Relaxed structures: MoSe2 on MoSSe

In the stack, the two sheets are strained by up to about 3% to share a cell.

The stack (Mo14S7Se21), relaxed in r2SCAN+rVV10:
42
Lattice="8.6622 0 0 -4.3311 7.5017 0 0 0 24.0836" pbc="T T F"
S 3.713 0.714 7.01
S 0.618 1.786 7.01
S 6.187 2.858 7.01
S 3.094 3.929 7.01
S 0 5.001 7.013
S -3.093 6.073 7.01
S 2.475 7.144 7.01
Mo -0.001 0 8.522
Mo 5.568 1.072 8.523
Mo 2.474 2.144 8.522
Mo -0.619 3.215 8.522
Mo 4.95 4.286 8.522
Mo 1.856 5.357 8.522
Mo -1.236 6.431 8.522
Se 3.711 0.717 10.207
Se 0.615 1.788 10.204
Se 6.189 2.858 10.208
Se 3.095 3.928 10.206
Se 0.001 5.002 10.207
Se -3.091 6.074 10.199
Se 2.473 7.14 10.204
Se 7.117 0.531 13.754
Se 1.552 1.598 13.755
Se 4.64 2.67 13.751
Se -0.927 3.741 13.751
Se 2.165 4.816 13.752
Se 5.257 5.884 13.76
Se -0.308 6.956 13.752
Mo 0.31 0.171 15.425
Mo 3.405 1.241 15.425
Mo 6.497 2.314 15.425
Mo 0.929 3.385 15.424
Mo 4.021 4.456 15.425
Mo -1.546 5.527 15.424
Mo 1.548 6.601 15.424
Se 7.116 0.527 17.096
Se 1.547 1.599 17.096
Se 4.642 2.671 17.096
Se -0.928 3.742 17.095
Se 2.166 4.814 17.095
Se 5.26 5.885 17.096
Se -0.309 6.957 17.096
